Relaxed structures: amorphous Al35Ta35La30 oxide

A learned potential made each cell by melting and quenching, and set its density. DFT then relaxed only the atoms.

A cell of the glass (Al10La8O52Ta10), relaxed in r2SCAN:
80
Lattice="10.301 0 0 0 10.301 0 0 0 10.301" pbc="T T T"
O 1.852 6.97 0.249
O 2.9 2.58 0.267
Ta 2.414 8.707 0.298
Ta 4.85 3.012 0.365
O 6.752 2.678 0.463
Al 7.93 7.073 0.546
O 9.406 8.077 0.638
Ta 8.689 2.152 0.697
O 0.183 1.394 0.845
O 4.224 8.429 1.008
O 4.888 1.227 1.587
La 0.026 5.824 1.666
O 1.774 9.623 1.794
O 4.598 4.13 2.027
O 6.507 9.346 2.044
O 9.238 3.504 2.074
O 7.842 6.575 2.204
O 7.963 1.165 2.396
La 2.271 1.582 2.369
La 9.644 9.536 2.467
Al 5.024 8.487 2.567
Ta 6.244 0.785 3.045
O 0.127 7.434 3.225
O 5.231 6.955 3.304
Al 6.905 6.603 3.647
O 0.282 1.589 3.712
O 4.571 9.798 3.671
O 5.911 2.541 3.803
Al 9.699 3.211 3.794
O 1.073 4.109 3.755
Ta 4.871 4.179 3.898
O 3.394 2.972 4.3
O 6.587 4.994 4.356
O 2.123 0.13 4.484
O 6.953 0.076 4.678
O 8.994 4.659 4.715
O 3.664 5.391 5.048
O 7.575 7.507 4.973
O 8.551 2.287 5.061
O 9.572 9.79 5.117
Al 3.649 9.89 5.168
Ta 2.061 3.991 5.387
La 9.908 6.997 5.4
Ta 0.654 0.786 5.533
Ta 7.55 3.811 5.765
O 0.844 2.66 6.07
O 5.524 3.803 6.095
O 3.345 8.405 6.095
Ta 7.934 0.595 6.208
O 4.486 0.804 6.156
O 1.251 5.471 6.218
Al 4.023 6.728 6.258
Al 7.129 7.747 6.667
O 6.921 2.027 6.942
O 1.879 0.27 6.977
O 5.609 6.978 6.977
Ta 4.778 2.324 7.126
O 3.095 3.17 7.089
O 9.604 0.786 7.224
O 8.188 4.524 7.321
O 7.217 9.486 7.269
O 8.648 7.292 7.398
O 1.05 7.784 7.601
Al 2.365 9.009 7.662
O 3.248 6.171 7.752
Al 1.522 6.091 7.891
Al 9.164 4.681 8.807
O 0.611 4.911 8.763
La 9.406 9.002 8.77
O 4.877 1.743 8.937
La 1.217 2.077 8.889
O 3.644 8.823 8.918
O 1.382 9.771 9.343
O 9.279 3 9.386
La 4.836 6.632 9.356
O 4.968 4.383 9.469
O 6.786 7.865 9.809
La 5.972 10.083 10.019
O 8.192 0.422 10.121
O 8.59 5.632 10.122

A cell of the glass (Al10La8O52Ta10), relaxed in r2SCAN:
80
Lattice="10.301 0 0 0 10.301 0 0 0 10.301" pbc="T T T"
Ta 0.127 1.164 0.275
Ta 5.661 9.355 0.303
O 8.511 6.306 0.379
Ta 0.133 6.972 0.493
O 1.888 0.722 0.652
Al 3.58 1.197 0.687
O 1.926 7.599 0.662
O 4.658 7.849 1.204
La 8.624 4.13 1.286
O 9.584 10.119 1.283
O 6.201 4.689 1.451
O 7.1 8.774 1.509
O 0.146 2.576 1.643
Ta 4.441 4.028 1.565
O 4.693 0.322 1.886
O 3.006 2.675 1.92
O 10.208 7.02 2.357
Al 8.251 9.764 2.367
O 3.584 5.293 2.694
La 6.718 6.744 2.663
Al 1.46 2.719 2.789
La 3.113 8.122 2.895
O 7.391 0.786 3.102
Al 5.675 1.108 3.132
O 5.338 2.877 3.124
O 8.283 5.153 3.359
O 1.079 4.218 3.656
O 8.495 8.698 3.795
O 1.406 1.354 3.867
Al 9.931 7.71 3.935
O 0.964 8.863 3.982
Al 2.62 4.892 4.162
O 5.088 7.629 4.185
O 5.394 1.069 4.898
O 3.268 9.734 4.946
O 3.242 3.493 5.032
O 5.334 5.002 5.015
Ta 1.501 0.003 5.111
Ta 5.424 3.086 5.146
O 2.714 6.419 5.067
La 9.281 4.435 5.258
O 10.258 6.66 5.318
O 7.235 3.039 5.431
La 7.88 0.283 5.671
Ta 5.037 6.737 5.864
O 10.177 0.589 6.056
Al 1.469 7.036 6.214
O 6.788 7.008 6.238
Al 2.626 2.919 6.568
O 0.807 3.354 6.622
O 2.196 1.208 6.805
O 1.282 8.719 6.763
O 4.599 2.716 6.971
O 4.099 7.956 7.011
La 4.291 0.005 7.082
O 8.616 8.905 7.207
O 6.468 0.686 7.487
Al 0.271 1.693 7.498
O 8.756 2 7.501
O 1.686 6.1 7.711
O 9.37 5.05 7.777
O 4.91 5.548 7.766
Al 10.216 9.123 7.844
O 2.749 3.765 8.153
Ta 0.74 4.523 8.392
La 7.85 7.044 8.352
O 0.158 0.312 8.734
Ta 4.608 3.932 8.664
Ta 7.387 1.814 8.763
O 6.525 3.49 8.757
O 0.595 2.699 9.083
O 10.065 7.934 9.184
O 5.896 8.166 9.179
La 3.564 7.205 9.286
O 4.077 10.175 9.708
O 6.788 0.475 10.058
O 8.63 2.164 10.206
O 4.002 5.04 10.208
O 0.617 5.195 10.238
O 4.525 2.606 10.287

A cell of the glass (Al9La9O52Ta10), relaxed in r2SCAN:
80
Lattice="10.355 0 0 0 10.355 0 0 0 10.355" pbc="T T T"
Ta 10.082 2.343 0.316
O 5.018 2.633 0.311
O 2.486 5.14 0.321
O 6.615 9.647 0.543
Al 8.553 5.346 0.589
O 1.624 1.922 0.812
Al 5.068 9.112 1.142
O 5.112 5.623 1.22
O 7.854 6.969 1.229
O 9.812 4.008 1.272
Al 2.27 0.328 1.406
O 9.14 1.375 1.599
Ta 5.46 3.684 1.75
O 7.315 4.499 1.682
O 3.899 10.249 1.668
La 8.526 9.418 2.112
Al 6.526 6.356 2.232
O 5.436 7.916 2.449
O 1.078 9.986 2.489
La 1.678 4.65 2.64
O 3.971 3.863 2.879
O 2.403 7.208 2.984
O 6.303 2.678 3.175
La 8.687 3.097 3.359
Al 4.058 7.73 3.523
O 9.912 8.04 3.545
O 0.751 2.464 3.56
Ta 1.312 8.639 3.774
O 6.953 5.887 3.918
O 10.05 4.934 3.973
O 3.367 9.156 4.265
O 8.098 0.327 4.392
O 3.293 1.35 4.399
O 4.478 6.826 4.9
La 4.95 2.958 5.045
Ta 1.659 2.163 5.128
O 2.502 3.842 5.193
O 6.853 8.253 5.169
O 1.232 10.205 5.272
Al 6.154 6.515 5.38
La 9.295 6.407 5.452
O 1.184 7.675 5.565
O 5.516 0.409 5.819
Ta 3.725 10.296 5.79
Ta 7.511 9.796 5.946
O 5.413 4.934 6.158
O 0.269 2.381 6.437
O 9.18 8.892 6.532
Al 0.56 9.083 6.463
La 2.965 6.063 6.55
O 2.927 1.364 6.83
O 7.189 6.413 6.937
O 8.233 3.942 6.993
O 3.534 8.787 7.047
O 8.146 1.174 7.138
O 0.444 5.988 7.433
Ta 9.229 2.557 7.722
O 6.798 9.41 7.831
O 5.68 3.001 7.934
Ta 6.41 4.775 7.924
O 2.557 4.404 8.06
O 1.174 9.153 8.071
O 4.984 5.69 8.789
O 2.571 6.94 8.925
Ta 3.082 8.933 8.95
O 0.143 1.171 9.048
La 3.043 2.522 9.032
O 4.109 0.134 9.065
La 6.467 0.979 9.137
O 0.304 3.644 9.102
Ta 1.056 5.461 9.104
La 7.745 7.782 9.12
O 7.598 5.242 9.396
Al 0.315 9.843 9.433
O 8.405 2.463 9.553
Al 3.942 6.161 10.175
O 10.015 6.15 10.164
O 9.289 9.178 10.167
O 4.302 8.011 10.264
O 1.843 9.661 10.326

A cell of the glass (Al10La8O52Ta10), relaxed in r2SCAN:
80
Lattice="10.301 0 0 0 10.301 0 0 0 10.301" pbc="T T T"
La 0.487 2.651 0.217
Ta 7.28 3.588 0.214
Al 3.956 4.584 0.343
La 4.049 1.072 0.415
O 5.835 9.227 0.44
La 7.921 0.1 0.783
O 5.357 3.882 1.175
O 7.662 5.103 1.287
O 8.519 2.553 1.377
O 0.173 5.019 1.446
Al 1.565 6.097 1.36
O 3.264 5.704 1.466
O 10.2 0.007 1.95
O 1.852 2.395 2.214
La 4.237 7.837 2.222
O 1.479 7.616 2.331
O 3.875 10.093 2.307
O 8.88 7.848 2.377
O 5.628 1.78 2.758
Al 5.48 3.521 3
Ta 0.208 8.907 3.02
La 9.17 4.205 3.187
O 6.598 9.532 3.18
O 3.871 3.758 3.613
O 5.937 7.013 3.726
Ta 5.092 0.298 3.85
Ta 2.303 2.808 3.945
O 1.26 4.686 3.918
Ta 7.612 7.872 3.914
O 6.782 4.027 4.062
O 9.066 9.276 4.425
O 3.203 1.26 4.538
O 1.136 9.708 4.529
O 0.229 2.104 4.586
O 8.309 6.159 4.567
O 4.351 8.904 4.636
O 3.651 6.481 4.841
Ta 2.098 5.683 5.337
Ta 10.098 0.529 5.476
Al 7.243 5.002 5.483
O 0.765 6.994 5.489
Al 5.138 7.411 5.533
O 5.477 0.769 5.66
O 6.939 8.292 5.726
O 2.356 3.816 5.985
O 8.325 0.75 6.203
O 5.918 5.775 6.402
O 8.335 4.032 6.495
La 3.243 10.057 6.52
Al 7.837 9.401 6.755
O 0.887 0.614 7.015
Al 0.176 7.466 7.064
O 9.486 8.916 7.123
O 4.571 8.038 7.179
O 2.366 5.88 7.367
La 6.309 1.83 7.588
O 4.013 2.691 7.618
Al 9.493 4.374 7.773
O 9.679 6.133 7.863
Ta 2.726 3.952 7.97
O 1.513 8.344 7.958
O 0.815 3.598 8.167
Al 5.748 5.613 8.184
O 6.949 9.717 8.214
O 4.477 0.117 8.564
O 6.423 4.108 8.804
Al 2.514 7.095 8.818
Ta 0.293 9.984 8.829
O 4.098 5.287 8.96
O 6.462 6.991 9.006
Ta 5.392 8.66 8.952
O 9.391 1.052 9.25
O 8.884 4.016 9.426
O 1.69 0.462 9.772
O 3.75 7.939 9.777
O 9.597 8.81 9.927
O 2.833 3.359 9.978
O 1.34 6.472 9.963
O 6.483 1.781 10.088
La 9.11 6.505 10.222

A cell of the glass (Al10La9O51Ta9), relaxed in r2SCAN:
79
Lattice="10.292 0 0 0 10.292 0 0 0 10.292" pbc="T T T"
O 2.981 3.951 0.084
Ta 1.882 0.515 0.23
O 7.674 8.733 0.249
O 0.188 3.728 0.258
O 6.715 1.486 0.656
La 6.623 6.058 0.754
O 4.175 6.781 1.026
Al 9.196 9.238 1
O 1.71 1.857 1.441
La 8.629 2.691 1.539
Ta 1.722 3.9 1.461
Al 1.48 7.679 1.525
O 9.999 7.805 1.63
La 5.972 9.866 1.733
O 1.555 5.798 1.77
O 2.093 9.544 1.758
O 8.533 0.019 2.254
O 8.138 5.071 2.394
O 4.615 1.288 2.479
O 0.274 3.565 2.917
O 3.154 3.793 2.914
O 5.587 4.655 2.945
O 5.952 7.458 2.932
La 3.778 6.177 3.303
O 1.874 7.668 3.326
Ta 4.815 2.837 3.398
Al 1.786 9.439 3.449
La 9.984 6.233 3.535
O 6.824 2.713 3.781
Al 7.261 4.5 3.871
Al 8.633 9.734 3.947
O 0.212 9.836 4.029
O 6.691 9.703 4.116
O 8.5 7.952 4.296
O 2.941 9.954 4.617
Al 0.171 3.46 4.667
Ta 6.586 7.761 4.735
O 8.867 4.233 4.898
O 1.266 4.811 5.129
O 6.857 5.843 5.076
O 4.494 2.449 5.182
O 4.563 7.733 5.175
O 0.756 2.021 5.441
O 8.709 0.434 5.45
Al 0.153 0.39 5.587
La 6.508 1.06 5.944
Ta 3.186 8.709 6.046
O 2.075 7.18 6.13
O 6.679 8.357 6.647
La 2.752 1.805 6.746
O 1.334 9.887 6.661
O 4.318 10.288 6.83
Ta 1.351 5.319 7.005
O 10.027 6.38 7.079
La 8.089 4.99 7.191
O 7.286 2.77 7.338
O 2.853 4.014 7.416
O 0.103 3.929 7.685
O 3.334 8.473 8.029
O 8.897 9.245 8.036
La 0.651 8.266 8.257
O 6.335 0.21 8.501
O 2.158 6.168 8.52
Ta 7.295 8.571 8.512
Al 4.611 9.811 8.554
O 4.913 2.634 8.662
O 7.571 6.711 8.804
O 1.391 1.65 8.936
Al 3.882 4.03 8.876
Al 0.044 2.792 9.041
O 4.74 5.57 8.972
Ta 6.765 2.281 9.194
O 8.786 2.072 9.43
O 5.293 8.331 9.43
Ta 3.694 7.082 9.491
O 3.617 0.254 9.806
O 7.042 3.986 10.019
O 2.054 7.907 10.196
O 0.165 9.933 10.261

A cell of the glass (Al10La8O52Ta10), relaxed in r2SCAN:
80
Lattice="10.301 0 0 0 10.301 0 0 0 10.301" pbc="T T T"
O 3.861 1.666 0.105
O 9.386 1.707 0.295
Ta 1.183 4.649 0.385
O 1.475 0.112 0.51
O 6.348 3.276 0.597
O 6.282 8.369 0.647
Al 3.201 0.123 0.677
Ta 8.291 3.101 0.89
O 9.441 4.577 1.141
O 3.251 4.795 1.167
Al 0.53 1.346 1.276
O 1.28 2.979 1.319
O 9.01 9.176 1.646
O 1.195 6.097 1.686
O 4.015 7.224 1.971
La 4.467 2.858 2.107
Al 5.643 7.957 2.203
O 3.699 0.399 2.379
La 9.169 6.745 2.504
O 8.063 2.713 2.665
O 6.69 6.601 2.703
Ta 2.901 5.843 2.946
O 0.128 1.044 2.957
Al 9.358 9.945 3.35
O 5.71 9.173 3.478
O 2.771 4.035 3.587
O 6.121 3.892 3.898
O 8.434 8.462 4.035
O 7.964 0.588 4.128
O 5.5 1.619 4.103
O 1.608 6.643 4.146
Ta 4.265 0.056 4.207
Al 7.284 2.311 4.186
O 4.43 6.001 4.158
Ta 6.31 5.695 4.381
O 8.329 5.487 4.493
O 0.41 9.193 4.49
La 0.866 2.735 4.612
O 3.219 8.774 4.607
O 2.923 1.247 5.106
Ta 7.117 9.357 5.1
Ta 1.628 8.178 5.368
O 8.161 2.961 5.633
O 6.609 7.467 5.598
O 5.311 10.029 5.871
Al 8.65 4.653 6.033
La 4.799 3.08 6.234
O 0.087 4.396 6.348
O 6.112 5.072 6.289
O 0.607 1.582 6.575
O 2.735 4.236 6.602
Al 2.162 0.832 6.698
O 7.817 9.986 6.672
O 1.304 6.896 6.892
O 1.966 9.408 6.942
O 8.38 5.814 7.366
Ta 6.478 6.752 7.443
Ta 1.428 5.072 7.577
O 3.406 1.483 7.747
O 4.747 7.299 7.836
La 8.75 1.38 7.949
O 6.286 2.222 7.895
O 7.206 8.15 8.437
La 5.385 10.023 8.38
O 4.545 3.935 8.816
Al 3.365 2.669 9.058
O 1.854 3.559 9.071
Al 6.281 3.619 9.078
O 0.001 5.11 9.125
O 6.555 5.537 9.092
Al 8.539 5.511 9.141
La 1.372 8.464 9.08
O 9.613 9.438 9.082
O 8.145 3.661 9.192
O 2.193 6.099 9.29
O 7.264 0.218 9.62
O 3.605 9.135 9.848
La 4.422 6.398 10.005
Ta 8.129 8.886 10.193
O 8.712 6.952 10.284
